Relaxed structures from a DFT study of SiClCH3 adsorbed on Ir(111)

They can include metastable forms and reference structures, such as a clean host or a free molecule. Learned potentials proposed many of the starting structures, and made any amorphous part.

A slab (CClH3Ir96Si), relaxed in rev-vdW-DF2 with the first 64 atoms held:
102
Lattice="10.9144 0 0 -5.4572 9.4522 0 0 0 27.5" pbc="T T F"
Ir 1.364 0.788 6
Ir 4.093 0.788 6
Ir 6.822 0.788 6
Ir 9.55 0.788 6
Ir 0 3.151 6
Ir 2.729 3.151 6
Ir 5.457 3.151 6
Ir 8.186 3.151 6
Ir -1.364 5.514 6
Ir 1.364 5.514 6
Ir 4.093 5.514 6
Ir 6.822 5.514 6
Ir -2.729 7.877 6
Ir 0 7.877 6
Ir 2.729 7.877 6
Ir 5.457 7.877 6
Ir 0 0 8.228
Ir 2.729 0 8.228
Ir 5.457 0 8.228
Ir 8.186 0 8.228
Ir -1.364 2.363 8.228
Ir 1.364 2.363 8.228
Ir 4.093 2.363 8.228
Ir 6.822 2.363 8.228
Ir -2.729 4.726 8.228
Ir 0 4.726 8.228
Ir 2.729 4.726 8.228
Ir 5.457 4.726 8.228
Ir -4.093 7.089 8.228
Ir -1.364 7.089 8.228
Ir 1.364 7.089 8.228
Ir 4.093 7.089 8.228
Ir 0 1.575 10.456
Ir 2.729 1.575 10.456
Ir 5.457 1.575 10.456
Ir 8.186 1.575 10.456
Ir -1.364 3.938 10.456
Ir 1.364 3.938 10.456
Ir 4.093 3.938 10.456
Ir 6.822 3.938 10.456
Ir -2.729 6.301 10.456
Ir 0 6.301 10.456
Ir 2.729 6.301 10.456
Ir 5.457 6.301 10.456
Ir -4.093 8.665 10.456
Ir -1.364 8.665 10.456
Ir 1.364 8.665 10.456
Ir 4.093 8.665 10.456
Ir 1.364 0.788 12.684
Ir 4.093 0.788 12.684
Ir 6.822 0.788 12.684
Ir 9.55 0.788 12.684
Ir 0 3.151 12.684
Ir 2.729 3.151 12.684
Ir 5.457 3.151 12.684
Ir 8.186 3.151 12.684
Ir -1.364 5.514 12.684
Ir 1.364 5.514 12.684
Ir 4.093 5.514 12.684
Ir 6.822 5.514 12.684
Ir -2.729 7.877 12.684
Ir 0 7.877 12.684
Ir 2.729 7.877 12.684
Ir 5.457 7.877 12.684
Ir 0.004 0.003 14.898
Ir -1.351 2.365 14.895
Ir 1.364 2.377 14.921
Ir 4.095 2.362 14.897
Ir 6.831 2.361 14.896
Ir -2.716 4.725 14.9
Ir -0.002 4.727 14.928
Ir 2.716 4.72 14.921
Ir 5.464 4.724 14.902
Ir -4.081 7.082 14.903
Ir -1.357 7.078 14.9
Ir 1.369 7.077 14.895
Ir 4.092 7.084 14.898
Ir -2.723 9.447 14.902
Ir 0.006 9.445 14.896
Ir 2.73 9.451 14.908
Ir 0.004 1.545 17.073
Ir 2.75 1.55 17.077
Ir 5.472 1.567 17.079
Ir 8.195 1.567 17.083
Ir 4.126 3.933 17.076
Ir 6.821 3.925 17.081
Ir -2.741 6.309 17.087
Ir 2.757 6.313 17.073
Ir 5.467 6.297 17.081
Ir -4.084 8.659 17.081
Ir -1.353 8.672 17.081
Ir 1.376 8.661 17.083
Ir 4.106 8.657 17.082
Ir -1.403 3.897 17.165
Ir 1.418 3.908 17.153
Ir 0.016 6.355 17.166
Si -0.594 5.069 19.013
Cl 1.243 4.009 19.674
H -2.333 6.066 20.426
C -1.395 5.532 20.635
H -1.615 4.627 21.22
H -0.725 6.185 21.214

A slab (CClH3Ir96Si), relaxed in rev-vdW-DF2 with the first 64 atoms held:
102
Lattice="10.9144 0 0 -5.4572 9.4522 0 0 0 27.5" pbc="T T F"
Ir 1.364 0.788 6
Ir 4.093 0.788 6
Ir 6.822 0.788 6
Ir 9.55 0.788 6
Ir 0 3.151 6
Ir 2.729 3.151 6
Ir 5.457 3.151 6
Ir 8.186 3.151 6
Ir -1.364 5.514 6
Ir 1.364 5.514 6
Ir 4.093 5.514 6
Ir 6.822 5.514 6
Ir -2.729 7.877 6
Ir 0 7.877 6
Ir 2.729 7.877 6
Ir 5.457 7.877 6
Ir 0 0 8.228
Ir 2.729 0 8.228
Ir 5.457 0 8.228
Ir 8.186 0 8.228
Ir -1.364 2.363 8.228
Ir 1.364 2.363 8.228
Ir 4.093 2.363 8.228
Ir 6.822 2.363 8.228
Ir -2.729 4.726 8.228
Ir 0 4.726 8.228
Ir 2.729 4.726 8.228
Ir 5.457 4.726 8.228
Ir -4.093 7.089 8.228
Ir -1.364 7.089 8.228
Ir 1.364 7.089 8.228
Ir 4.093 7.089 8.228
Ir 0 1.575 10.456
Ir 2.729 1.575 10.456
Ir 5.457 1.575 10.456
Ir 8.186 1.575 10.456
Ir -1.364 3.938 10.456
Ir 1.364 3.938 10.456
Ir 4.093 3.938 10.456
Ir 6.822 3.938 10.456
Ir -2.729 6.301 10.456
Ir 0 6.301 10.456
Ir 2.729 6.301 10.456
Ir 5.457 6.301 10.456
Ir -4.093 8.665 10.456
Ir -1.364 8.665 10.456
Ir 1.364 8.665 10.456
Ir 4.093 8.665 10.456
Ir 1.364 0.788 12.684
Ir 4.093 0.788 12.684
Ir 6.822 0.788 12.684
Ir 9.55 0.788 12.684
Ir 0 3.151 12.684
Ir 2.729 3.151 12.684
Ir 5.457 3.151 12.684
Ir 8.186 3.151 12.684
Ir -1.364 5.514 12.684
Ir 1.364 5.514 12.684
Ir 4.093 5.514 12.684
Ir 6.822 5.514 12.684
Ir -2.729 7.877 12.684
Ir 0 7.877 12.684
Ir 2.729 7.877 12.684
Ir 5.457 7.877 12.684
Ir 5.463 0.001 14.899
Ir 8.189 -0.001 14.899
Ir -1.362 2.363 14.9
Ir 1.368 2.36 14.9
Ir 4.1 2.363 14.898
Ir 6.828 2.37 14.92
Ir 0.003 4.724 14.899
Ir 2.734 4.724 14.9
Ir 5.47 4.719 14.92
Ir 8.184 4.72 14.919
Ir -4.089 7.084 14.899
Ir -1.359 7.085 14.895
Ir 1.369 7.088 14.898
Ir 4.097 7.086 14.9
Ir -5.452 9.451 14.901
Ir -2.725 9.451 14.901
Ir 0.012 1.568 17.085
Ir 2.737 1.566 17.082
Ir 5.46 1.554 17.079
Ir 8.211 1.552 17.079
Ir -1.33 3.929 17.079
Ir 1.377 3.932 17.082
Ir 4.085 3.931 17.08
Ir -2.71 6.315 17.075
Ir 0.013 6.296 17.082
Ir 2.738 6.295 17.083
Ir 5.462 6.313 17.08
Ir -4.08 8.659 17.084
Ir -1.353 8.656 17.082
Ir 1.379 8.654 17.083
Ir 4.106 8.658 17.082
Ir 6.829 3.932 17.16
H 5.644 1.357 19.605
Cl 7.055 4.155 19.691
H 4.291 2.457 19.928
C 5.094 1.878 20.423
H 4.635 1.123 21.08
Si 6.234 3.04 21.346
